Relaxed crystal structures

Ti2VW (F-43m), relaxed in r2SCAN:
{"group": "F-43m", "cell": {"a": 6.315}, "sites": [["Ti", "4a", 0, 0, 0], ["Ti", "4c", 0.25, 0.25, 0.25], ["V", "4b", 0.5, 0.5, 0.5], ["W", "4d", 0.75, 0.75, 0.75]]}

TiNb2Sn (P42/mmc), relaxed in r2SCAN:
{"group": "P4_2/mmc", "cell": {"a": 5.265, "c": 5.332}, "sites": [["Ti", "2e", 0, 0, 0.25], ["Sn", "2c", 0, 0.5, 0], ["Nb", "4k", 0.2496, 0.5, 0.5]]}

TiMoRu2 (Fm-3m), relaxed in PBEsol:
{"group": "Fm-3m", "cell": {"a": 6.123}, "sites": [["Ti", "4a", 0, 0, 0], ["Mo", "4b", 0.5, 0.5, 0.5], ["Ru", "8c", 0.25, 0.25, 0.25]]}

TiNbRu2 (Fm-3m), relaxed in PBEsol:
{"group": "Fm-3m", "cell": {"a": 6.19}, "sites": [["Ti", "4a", 0, 0, 0], ["Nb", "4b", 0.5, 0.5, 0.5], ["Ru", "8c", 0.25, 0.25, 0.25]]}

Ti2RuRh (Fm-3m), relaxed in PBEsol:
{"group": "Fm-3m", "cell": {"a": 6.111}, "sites": [["Ru", "4a", 0, 0, 0], ["Rh", "4b", 0.5, 0.5, 0.5], ["Ti", "8c", 0.25, 0.25, 0.25]]}

TiNbRu2 (Fm-3m), relaxed in r2SCAN:
{"group": "Fm-3m", "cell": {"a": 6.229}, "sites": [["Ti", "4a", 0, 0, 0], ["Nb", "4b", 0.5, 0.5, 0.5], ["Ru", "8c", 0.25, 0.25, 0.25]]}

TiTaRu2 (Fm-3m), relaxed in PBEsol:
{"group": "Fm-3m", "cell": {"a": 6.19}, "sites": [["Ti", "4a", 0, 0, 0], ["Ta", "4b", 0.5, 0.5, 0.5], ["Ru", "8c", 0.25, 0.25, 0.25]]}

TiNbRu2 (P4/mmm), relaxed in r2SCAN:
{"group": "P4/mmm", "cell": {"a": 3.083, "c": 6.329}, "sites": [["Ti", "1a", 0, 0, 0], ["Nb", "1b", 0, 0, 0.5], ["Ru", "2h", 0.5, 0.5, 0.2368]]}

TiNbRu2 (P4/mmm), relaxed in PBEsol:
{"group": "P4/mmm", "cell": {"a": 3.06, "c": 6.305}, "sites": [["Ti", "1a", 0, 0, 0], ["Nb", "1b", 0, 0, 0.5], ["Ru", "2h", 0.5, 0.5, 0.236]]}

TiNbRu2 (R-3m), relaxed in r2SCAN:
{"group": "R-3m", "cell": {"a": 4.402, "c": 21.599}, "sites": [["Ti", "6c", 0, 0, 0.126], ["Nb", "6c", 0, 0, 0.3756], ["Ru", "3a", 0, 0, 0], ["Ru", "3b", 0, 0, 0.5], ["Ru", "6c", 0, 0, 0.2477]]}

TiNbRu2 (Pm-3m), relaxed in r2SCAN:
{"group": "Pm-3m", "cell": {"a": 6.223}, "sites": [["Nb", "1a", 0, 0, 0], ["Nb", "3d", 0.5, 0, 0], ["Ti", "1b", 0.5, 0.5, 0.5], ["Ti", "3c", 0, 0.5, 0.5], ["Ru", "8g", 0.2554, 0.2554, 0.2554]]}

TiNbRu2 (Cmmm), relaxed in r2SCAN:
{"group": "Cmmm", "cell": {"a": 6.33, "b": 12.362, "c": 3.083}, "sites": [["Nb", "4i", 0, 0.1212, 0], ["Ti", "4i", 0, 0.3731, 0], ["Ru", "4h", 0.266, 0, 0.5], ["Ru", "4f", 0.25, 0.25, 0.5]]}
